Relaxed structures: P63/mmc WS2(0001) on I-42d CuInSe2(110)

11 cells of WS2(0001) on 2 of CuInSe2(110), with [5-4-10] along [1-10]; the film is strained by +3.1% and −3.5% in the plane and +0.9% along its normal. The learned potential PET-MAD placed the film on the substrate, for up to three pairs of terminations. DFT then relaxed up to 6 Å on each side of the interface, with the rest of the substrate held and the rest of the film rigid, and the same atoms of each slab alone.

The interface (22 Cu, 22 In, 88 S, 44 Se and 44 W atoms), relaxed in r2SCAN+rVV10:
220
Lattice="4.7131 6.689 0 -9.4933 6.689 0 0 0 60.48" pbc="T T F"
Se -6.941 7.616 7.416
Se 0.162 7.616 7.416
Se -2.388 4.078 7.582
Se -4.778 10.767 7.582
In -9.012 6.515 8.287
In -1.908 6.515 8.287
Cu -6.826 9.763 8.304
Cu 0.277 9.763 8.304
Cu -6.184 6.815 9.525
Cu 0.919 6.815 9.525
Se -5.91 4.343 9.628
Se 1.193 4.343 9.628
In -1.187 3.265 9.729
In -3.577 9.954 9.729
Se -3.761 7.378 9.86
Se 3.342 7.378 9.86
Se -7.209 7.451 11.628
Se -0.106 7.451 11.628
Cu -2.399 6.683 11.735
Cu 4.705 6.683 11.735
In -4.744 3.377 11.752
In 2.359 3.377 11.752
Se -2.302 4.273 11.886
Se -4.692 10.962 11.886
Se -1.115 0.937 13.676
Se -3.506 7.626 13.676
Cu -1.195 3.345 13.8
In -5.942 6.689 13.8
In 1.161 6.689 13.8
Cu -3.585 10.034 13.8
Se 1.099 4.08 13.924
Se -1.291 10.769 13.924
Se -2.453 4.08 15.722
Se -4.843 10.769 15.722
In 0 0 15.846
Cu -4.747 3.344 15.846
Cu 2.357 3.344 15.846
In -2.39 6.689 15.846
Se -7.057 7.626 15.969
Se 0.046 7.626 15.969
Se -5.862 4.282 17.768
Se 1.241 4.282 17.768
In -1.195 3.345 17.891
Cu -5.942 6.689 17.891
Cu 1.161 6.689 17.891
In -3.585 10.034 17.891
Se -3.648 7.424 18.015
Se 3.455 7.424 18.015
Se -7.199 7.424 19.813
Se -0.096 7.424 19.813
Cu 0 0 19.937
In -4.747 3.344 19.937
In 2.357 3.344 19.937
Cu -2.39 6.689 19.937
Se -2.31 4.282 20.061
Se -4.701 10.971 20.061
Se -1.115 0.937 21.859
Se -3.506 7.626 21.859
Cu -1.195 3.345 21.983
In -5.942 6.689 21.983
In 1.161 6.689 21.983
Cu -3.585 10.034 21.983
Se 1.099 4.08 22.106
Se -1.291 10.769 22.106
Se -2.439 4.07 23.894
Se -4.853 10.77 23.869
Cu -4.734 3.355 24.035
In -2.398 6.672 24.014
In 4.693 6.683 24.025
Cu 2.346 3.364 24.05
Se -7.084 7.641 24.141
Se 0.029 7.633 24.148
Se -5.849 4.389 25.905
Se 1.251 4.379 25.942
In -3.516 10.044 25.993
In -1.136 3.365 26.059
Se -3.714 7.443 26.135
Se 3.37 7.45 26.147
Cu -6.082 6.824 26.188
Cu 0.999 6.814 26.218
Cu -9.15 6.519 27.47
Cu -2.069 6.485 27.5
In -6.835 9.693 27.62
In 0.239 9.685 27.585
Se -4.645 10.95 28.135
Se -2.3 4.245 28.204
Se -7.126 7.292 28.255
Se -0.058 7.302 28.278
S -1.092 2.775 31.363
S 1.92 3.384 31.363
S -6.273 4.606 31.364
S -3.263 5.222 31.375
S -0.249 5.811 31.364
S 2.772 6.425 31.362
S -8.44 7.027 31.382
S -5.413 7.648 31.376
S -2.412 8.256 31.362
S 0.607 8.873 31.368
S -4.568 10.687 31.404
W 0.618 2.151 32.933
W -4.555 3.982 32.936
W -1.543 4.582 32.93
W 1.469 5.194 32.928
W -6.714 6.411 32.935
W -3.701 7.022 32.941
W -0.691 7.626 32.922
W 2.322 8.234 32.927
W -5.863 9.447 32.946
W -2.848 10.058 32.942
W -5.016 12.489 32.952
S -1.098 2.778 34.496
S 1.909 3.391 34.498
S -6.267 4.608 34.502
S -3.255 5.211 34.501
S -0.248 5.821 34.491
S 2.755 6.432 34.5
S -8.429 7.04 34.507
S -5.418 7.642 34.508
S -2.397 8.251 34.5
S 0.605 8.859 34.492
S -4.566 10.681 34.515
S 0.605 2.114 37.621
S -4.567 3.938 37.621
S -1.556 4.546 37.621
S 1.456 5.154 37.621
S -6.728 6.37 37.621
S -3.716 6.978 37.621
S -0.705 7.587 37.621
S 2.307 8.195 37.621
S -5.877 9.411 37.621
S -2.865 10.019 37.621
S -5.026 12.451 37.621
W -1.11 2.737 39.187
W 1.901 3.345 39.187
W -6.282 4.561 39.187
W -3.271 5.169 39.187
W -0.259 5.777 39.187
W 2.752 6.386 39.187
W -8.443 6.994 39.187
W -5.431 7.602 39.187
W -2.42 8.21 39.187
W 0.591 8.818 39.187
W -4.581 10.642 39.187
S 0.605 2.115 40.753
S -4.567 3.939 40.753
S -1.556 4.547 40.753
S 1.456 5.155 40.753
S -6.728 6.372 40.753
S -3.716 6.98 40.753
S -0.705 7.588 40.753
S 2.307 8.196 40.753
S -5.877 9.412 40.753
S -2.866 10.02 40.753
S -5.026 12.453 40.753
S -1.114 2.737 43.885
S 1.897 3.345 43.885
S -6.286 4.561 43.885
S -3.275 5.169 43.885
S -0.263 5.778 43.885
S 2.748 6.386 43.885
S -8.447 6.994 43.885
S -5.436 7.602 43.885
S -2.424 8.21 43.885
S 0.587 8.818 43.885
S -4.585 10.642 43.885
W 0.601 2.114 45.45
W -4.571 3.938 45.45
W -1.56 4.546 45.45
W 1.451 5.155 45.45
W -6.732 6.371 45.45
W -3.72 6.979 45.45
W -0.709 7.587 45.45
W 2.302 8.195 45.45
W -5.881 9.411 45.45
W -2.87 10.019 45.45
W -5.03 12.452 45.45
S -1.115 2.736 47.014
S 1.896 3.345 47.014
S -6.287 4.561 47.014
S -3.276 5.169 47.014
S -0.264 5.777 47.014
S 2.747 6.385 47.014
S -8.448 6.993 47.014
S -5.436 7.601 47.014
S -2.425 8.209 47.014
S 0.587 8.817 47.014
S -4.585 10.642 47.014
S 0.574 2.09 50.067
S -4.598 3.914 50.067
S -1.586 4.522 50.067
S 1.425 5.131 50.067
S -6.758 6.347 50.067
S -3.747 6.955 50.067
S -0.735 7.563 50.067
S 2.276 8.171 50.067
S -5.907 9.387 50.067
S -2.896 9.995 50.067
S -5.057 12.428 50.067
W -1.139 2.716 51.632
W 1.873 3.324 51.632
W -6.311 4.54 51.632
W -3.3 5.148 51.632
W -0.288 5.756 51.632
W 2.723 6.364 51.632
W -8.472 6.972 51.632
W -5.46 7.58 51.632
W -2.449 8.189 51.632
W 0.563 8.797 51.632
W -4.609 10.621 51.632
S 0.577 2.093 53.198
S -4.595 3.918 53.198
S -1.583 4.526 53.198
S 1.428 5.134 53.198
S -6.755 6.35 53.198
S -3.744 6.958 53.198
S -0.732 7.566 53.198
S 2.279 8.174 53.198
S -5.904 9.39 53.198
S -2.893 9.999 53.198
S -5.054 12.431 53.198

The strained slab of P63/mmc WS2(0001) alone (88 S and 44 W atoms), relaxed in r2SCAN+rVV10:
132
Lattice="4.7131 6.689 0 -9.4933 6.689 0 0 0 35.84" pbc="T T F"
S -1.069 2.81 7.041
S 1.942 3.418 7.041
S -6.241 4.634 7.041
S -3.229 5.242 7.041
S -0.218 5.85 7.041
S 2.793 6.459 7.041
S -8.402 7.067 7.041
S -5.391 7.675 7.041
S -2.378 8.283 7.041
S 0.633 8.891 7.041
S -4.54 10.715 7.041
W 0.648 2.188 8.607
W -4.525 4.012 8.607
W -1.513 4.62 8.607
W 1.498 5.228 8.607
W -6.685 6.444 8.607
W -3.674 7.053 8.606
W -0.662 7.661 8.607
W 2.349 8.269 8.607
W -5.834 9.485 8.607
W -2.823 10.093 8.607
W -4.984 12.525 8.607
S -1.069 2.814 10.171
S 1.943 3.423 10.171
S -6.241 4.639 10.171
S -3.229 5.247 10.171
S -0.218 5.855 10.172
S 2.794 6.463 10.171
S -8.402 7.071 10.172
S -5.391 7.679 10.172
S -2.378 8.287 10.171
S 0.633 8.896 10.171
S -4.539 10.72 10.172
S 0.611 2.14 13.222
S -4.561 3.964 13.222
S -1.55 4.572 13.222
S 1.462 5.18 13.222
S -6.722 6.397 13.222
S -3.71 7.005 13.222
S -0.699 7.613 13.222
S 2.313 8.221 13.222
S -5.871 9.437 13.222
S -2.86 10.045 13.222
S -5.02 12.478 13.222
W -1.104 2.763 14.788
W 1.907 3.372 14.788
W -6.276 4.588 14.788
W -3.265 5.196 14.788
W -0.253 5.804 14.788
W 2.758 6.412 14.788
W -8.437 7.02 14.788
W -5.426 7.628 14.788
W -2.414 8.236 14.788
W 0.597 8.844 14.788
W -4.575 10.669 14.788
S 0.611 2.141 16.354
S -4.561 3.966 16.354
S -1.55 4.574 16.354
S 1.462 5.182 16.354
S -6.722 6.398 16.354
S -3.71 7.006 16.354
S -0.699 7.614 16.354
S 2.313 8.222 16.354
S -5.871 9.438 16.354
S -2.86 10.047 16.354
S -5.02 12.479 16.354
S -1.108 2.764 19.486
S 1.903 3.372 19.486
S -6.28 4.588 19.486
S -3.269 5.196 19.486
S -0.257 5.804 19.486
S 2.754 6.412 19.486
S -8.441 7.02 19.486
S -5.429 7.628 19.486
S -2.418 8.236 19.486
S 0.593 8.845 19.486
S -4.579 10.669 19.486
W 0.607 2.14 21.051
W -4.565 3.965 21.051
W -1.554 4.573 21.051
W 1.458 5.181 21.051
W -6.726 6.397 21.051
W -3.715 7.005 21.051
W -0.703 7.613 21.051
W 2.308 8.222 21.051
W -5.875 9.438 21.051
W -2.864 10.046 21.051
W -5.024 12.478 21.051
S -1.109 2.763 22.616
S 1.902 3.371 22.616
S -6.281 4.587 22.616
S -3.27 5.195 22.616
S -0.258 5.803 22.616
S 2.753 6.411 22.616
S -8.442 7.02 22.616
S -5.43 7.628 22.616
S -2.419 8.236 22.616
S 0.593 8.844 22.616
S -4.579 10.668 22.616
S 0.58 2.117 25.668
S -4.592 3.941 25.668
S -1.58 4.549 25.668
S 1.431 5.157 25.668
S -6.752 6.373 25.668
S -3.741 6.981 25.668
S -0.729 7.589 25.668
S 2.282 8.197 25.668
S -5.902 9.414 25.668
S -2.89 10.022 25.668
S -5.051 12.454 25.668
W -1.133 2.742 27.233
W 1.879 3.35 27.233
W -6.305 4.566 27.233
W -3.293 5.175 27.233
W -0.282 5.783 27.233
W 2.729 6.391 27.233
W -8.466 6.999 27.233
W -5.454 7.607 27.233
W -2.443 8.215 27.233
W 0.569 8.823 27.233
W -4.603 10.647 27.233
S 0.583 2.12 28.799
S -4.589 3.944 28.799
S -1.577 4.552 28.799
S 1.434 5.16 28.799
S -6.749 6.376 28.799
S -3.738 6.984 28.799
S -0.726 7.593 28.799
S 2.285 8.201 28.799
S -5.899 9.417 28.799
S -2.887 10.025 28.799
S -5.048 12.457 28.799
